Relaxed structures: P4/nmm TmOI(001) on I-42d MgGeP2(001)

9 cells of TmOI(001) on 4 of MgGeP2(001), with [010] along [100]; the film is strained by −0.6% and −0.6% in the plane and +0.8% along its normal. The learned potential PET-MAD placed the film on the substrate, for up to three pairs of terminations. DFT then relaxed up to 6 Å on each side of the interface, with the rest of the substrate held and the rest of the film rigid, and the same atoms of each slab alone.

The interface (28 Ge, 36 I, 28 Mg, 36 O, 56 P and 36 Tm atoms), relaxed in r2SCAN+rVV10:
220
Lattice="11.4915 0 0 0 11.4915 0 0 0 50.4" pbc="T T F"
P 1.785 5.027 7.092
P 7.531 5.027 7.092
P 1.785 10.773 7.092
P 7.531 10.773 7.092
Mg 2.581 3.058 8.382
Mg 8.327 3.058 8.382
Mg 2.581 8.804 8.382
Mg 8.327 8.804 8.382
Ge 0.434 5.415 8.735
Ge 6.18 5.415 8.735
Ge 0.434 11.16 8.735
Ge 6.18 11.16 8.735
P 4.481 4.212 9.77
P 10.226 4.212 9.77
P 4.481 9.957 9.77
P 10.226 9.957 9.77
P 1.267 1.48 9.875
P 7.013 1.48 9.875
P 1.267 7.225 9.875
P 7.013 7.225 9.875
Mg 2.942 0.008 11.119
Mg 8.687 0.008 11.119
Mg 2.942 5.753 11.119
Mg 8.687 5.753 11.119
Ge 5.731 2.866 11.233
Ge 11.476 2.866 11.233
Ge 5.731 8.612 11.233
Ge 11.476 8.612 11.233
P 4.308 1.596 12.532
P 10.054 1.596 12.532
P 1.465 4.161 12.484
P 7.21 4.161 12.484
P 4.308 7.342 12.532
P 10.054 7.342 12.532
P 1.465 9.907 12.484
P 7.21 9.907 12.484
Mg 0 0 13.833
Mg 5.746 0 13.833
Ge 2.873 2.873 13.833
Ge 8.619 2.873 13.833
Mg 0 5.746 13.833
Mg 5.746 5.746 13.833
Ge 2.873 8.619 13.833
Ge 8.619 8.619 13.833
P 1.61 1.436 15.157
P 7.356 1.436 15.157
P 4.136 4.309 15.157
P 9.882 4.309 15.157
P 1.61 7.182 15.157
P 7.356 7.182 15.157
P 4.136 10.055 15.157
P 9.882 10.055 15.157
Ge 2.873 0 16.48
Ge 8.619 0 16.48
Mg 0 2.873 16.48
Mg 5.746 2.873 16.48
Ge 2.873 5.746 16.48
Ge 8.619 5.746 16.48
Mg 0 8.619 16.48
Mg 5.746 8.619 16.48
P 4.309 1.263 17.803
P 10.055 1.263 17.803
P 1.436 4.483 17.803
P 7.182 4.483 17.803
P 4.309 7.009 17.803
P 10.055 7.009 17.803
P 1.436 10.228 17.803
P 7.182 10.228 17.803
Ge 0 0 19.127
Ge 5.746 0 19.127
Mg 2.873 2.873 19.127
Mg 8.619 2.873 19.127
Ge 0 5.746 19.127
Ge 5.746 5.746 19.127
Mg 2.873 8.619 19.127
Mg 8.619 8.619 19.127
P 4.502 4.285 20.428
P 10.27 4.274 20.45
P 1.283 7.154 20.421
P 7.031 7.16 20.385
P 7.022 1.461 20.496
P 4.384 10.135 20.457
P 10.198 10.069 20.452
P 1.37 1.354 20.565
Ge 5.607 8.526 21.553
Mg 2.91 5.699 21.721
Ge 11.415 8.513 21.686
Mg 8.616 0.012 21.817
Ge 0.121 2.892 21.817
Mg 8.559 5.634 21.763
Ge 5.825 3.027 21.863
Mg 2.917 11.481 22.216
P 9.551 2.175 22.716
P 7.075 9.78 22.924
P 9.947 7.303 23.04
P 4.163 7.447 22.994
P 1.485 4.213 23.205
P 1.107 9.816 23.241
P 4.576 1.662 23.256
P 7.017 4.41 23.365
Mg 6.228 6.671 24.124
Ge 2.612 2.44 24.182
Mg 0.495 6.4 24.228
Ge 9.21 9.242 24.151
Ge 3.454 9.389 24.179
Mg 6.432 0.255 24.346
Ge 9.007 3.679 24.464
Mg 11.002 11.424 24.6
P 8.857 1.286 24.705
P 7.019 8.978 24.975
P 1.41 8.64 25.082
P 1.812 0.72 25.167
I 3.538 6.934 27.939
I 11.174 6.883 27.94
I 3.578 3.119 27.989
I 11.221 3.076 27.966
I 7.374 3.166 27.983
I 7.366 6.979 27.979
I 11.174 10.735 28.003
I 3.588 10.751 28.001
I 7.394 10.874 28.031
Tm 1.636 1.204 29.857
Tm 5.463 1.205 29.887
Tm 9.294 1.205 29.88
Tm 1.633 5.019 29.857
Tm 5.458 5.026 29.872
Tm 9.296 5.024 29.867
Tm 1.641 8.863 29.851
Tm 5.453 8.874 29.874
Tm 9.293 8.871 29.875
O 3.542 1.204 30.941
O 11.216 1.2 30.938
O 1.634 3.114 30.932
O 9.296 3.12 30.943
O 3.542 5.032 30.936
O 7.379 5.036 30.936
O 11.212 5.03 30.931
O 1.631 6.945 30.912
O 9.295 6.948 30.926
O 5.457 6.95 30.931
O 3.542 8.859 30.937
O 7.377 8.867 30.931
O 11.214 8.858 30.922
O 1.632 10.774 30.922
O 7.38 1.21 30.956
O 5.462 3.121 30.952
O 5.462 10.78 30.955
O 9.296 10.778 30.951
Tm 3.544 3.118 32.006
Tm 7.38 3.124 32.012
Tm 11.213 3.115 32.001
Tm 3.542 6.944 31.996
Tm 7.376 6.95 31.994
Tm 11.212 6.945 31.99
Tm 3.541 10.779 32.001
Tm 7.379 10.781 32.012
Tm 11.216 10.775 31.997
I 1.632 1.202 33.892
I 5.463 1.202 33.892
I 9.293 1.202 33.892
I 1.632 5.033 33.892
I 5.463 5.033 33.892
I 9.293 5.033 33.892
I 1.632 8.863 33.892
I 5.463 8.863 33.892
I 9.293 8.863 33.892
I 3.547 3.118 37.164
I 7.378 3.118 37.164
I 11.208 3.118 37.164
I 3.547 6.948 37.164
I 7.378 6.948 37.164
I 11.208 6.948 37.164
I 3.547 10.779 37.164
I 7.378 10.779 37.164
I 11.208 10.779 37.164
Tm 1.632 1.202 39.065
Tm 5.463 1.202 39.065
Tm 9.293 1.202 39.065
Tm 1.632 5.033 39.065
Tm 5.463 5.033 39.065
Tm 9.293 5.033 39.065
Tm 1.632 8.864 39.065
Tm 5.463 8.864 39.065
Tm 9.293 8.864 39.065
O 3.546 1.203 40.185
O 7.376 1.203 40.185
O 11.207 1.203 40.185
O 1.63 3.118 40.185
O 5.46 3.118 40.185
O 9.291 3.118 40.185
O 3.546 5.033 40.185
O 7.376 5.033 40.185
O 11.207 5.033 40.185
O 1.63 6.949 40.185
O 5.46 6.949 40.185
O 9.291 6.949 40.185
O 3.546 8.864 40.185
O 7.376 8.864 40.185
O 11.207 8.864 40.185
O 1.63 10.779 40.185
O 5.46 10.779 40.185
O 9.291 10.779 40.185
Tm 3.543 3.118 41.309
Tm 7.373 3.118 41.309
Tm 11.204 3.118 41.309
Tm 3.543 6.949 41.309
Tm 7.373 6.949 41.309
Tm 11.204 6.949 41.309
Tm 3.543 10.779 41.309
Tm 7.373 10.779 41.309
Tm 11.204 10.779 41.309
I 1.628 1.204 43.233
I 5.458 1.204 43.233
I 9.289 1.204 43.233
I 1.628 5.034 43.233
I 5.458 5.034 43.233
I 9.289 5.034 43.233
I 1.628 8.865 43.233
I 5.458 8.865 43.233
I 9.289 8.865 43.233

The strained slab of P4/nmm TmOI(001) alone (36 I, 36 O and 36 Tm atoms), relaxed in r2SCAN+rVV10:
108
Lattice="11.4915 0 0 0 11.4915 0 0 0 28.8" pbc="T T F"
I 3.544 3.116 6.846
I 7.374 3.116 6.846
I 11.205 3.116 6.846
I 3.544 6.947 6.846
I 7.374 6.947 6.846
I 11.205 6.947 6.846
I 3.544 10.777 6.846
I 7.374 10.777 6.846
I 11.205 10.777 6.846
Tm 1.629 1.201 8.743
Tm 5.459 1.201 8.743
Tm 9.29 1.201 8.743
Tm 1.629 5.032 8.743
Tm 5.459 5.032 8.743
Tm 9.29 5.032 8.743
Tm 1.629 8.862 8.743
Tm 5.459 8.862 8.743
Tm 9.29 8.862 8.743
O 3.544 1.201 9.809
O 7.375 1.201 9.809
O 11.205 1.201 9.809
O 1.629 3.116 9.809
O 5.46 3.116 9.809
O 9.29 3.116 9.809
O 3.544 5.032 9.809
O 7.375 5.032 9.809
O 11.205 5.032 9.809
O 1.629 6.947 9.809
O 5.46 6.947 9.809
O 9.29 6.947 9.809
O 3.544 8.862 9.809
O 7.375 8.862 9.809
O 11.205 8.862 9.809
O 1.629 10.777 9.809
O 5.46 10.777 9.809
O 9.29 10.777 9.809
Tm 3.544 3.117 10.877
Tm 7.375 3.117 10.877
Tm 11.205 3.117 10.877
Tm 3.544 6.947 10.877
Tm 7.375 6.947 10.877
Tm 11.205 6.947 10.877
Tm 3.544 10.777 10.877
Tm 7.375 10.777 10.877
Tm 11.205 10.777 10.877
I 1.63 1.201 12.775
I 5.46 1.201 12.775
I 9.29 1.201 12.775
I 1.63 5.032 12.775
I 5.46 5.032 12.775
I 9.29 5.032 12.775
I 1.63 8.862 12.775
I 5.46 8.862 12.775
I 9.29 8.862 12.775
I 3.545 3.117 16.047
I 7.375 3.117 16.047
I 11.206 3.117 16.047
I 3.545 6.947 16.047
I 7.375 6.947 16.047
I 11.206 6.947 16.047
I 3.545 10.777 16.047
I 7.375 10.777 16.047
I 11.206 10.777 16.047
Tm 1.629 1.201 17.947
Tm 5.46 1.201 17.947
Tm 9.29 1.201 17.947
Tm 1.629 5.032 17.947
Tm 5.46 5.032 17.947
Tm 9.29 5.032 17.947
Tm 1.629 8.862 17.947
Tm 5.46 8.862 17.947
Tm 9.29 8.862 17.947
O 3.543 1.202 19.068
O 7.373 1.202 19.068
O 11.204 1.202 19.068
O 1.627 3.117 19.068
O 5.458 3.117 19.068
O 9.288 3.117 19.068
O 3.543 5.032 19.068
O 7.373 5.032 19.068
O 11.204 5.032 19.068
O 1.627 6.947 19.068
O 5.458 6.947 19.068
O 9.288 6.947 19.068
O 3.543 8.863 19.068
O 7.373 8.863 19.068
O 11.204 8.863 19.068
O 1.627 10.778 19.068
O 5.458 10.778 19.068
O 9.288 10.778 19.068
Tm 3.54 3.117 20.192
Tm 7.37 3.117 20.192
Tm 11.201 3.117 20.192
Tm 3.54 6.948 20.192
Tm 7.37 6.948 20.192
Tm 11.201 6.948 20.192
Tm 3.54 10.778 20.192
Tm 7.37 10.778 20.192
Tm 11.201 10.778 20.192
I 1.625 1.203 22.116
I 5.456 1.203 22.116
I 9.286 1.203 22.116
I 1.625 5.033 22.116
I 5.456 5.033 22.116
I 9.286 5.033 22.116
I 1.625 8.864 22.116
I 5.456 8.864 22.116
I 9.286 8.864 22.116
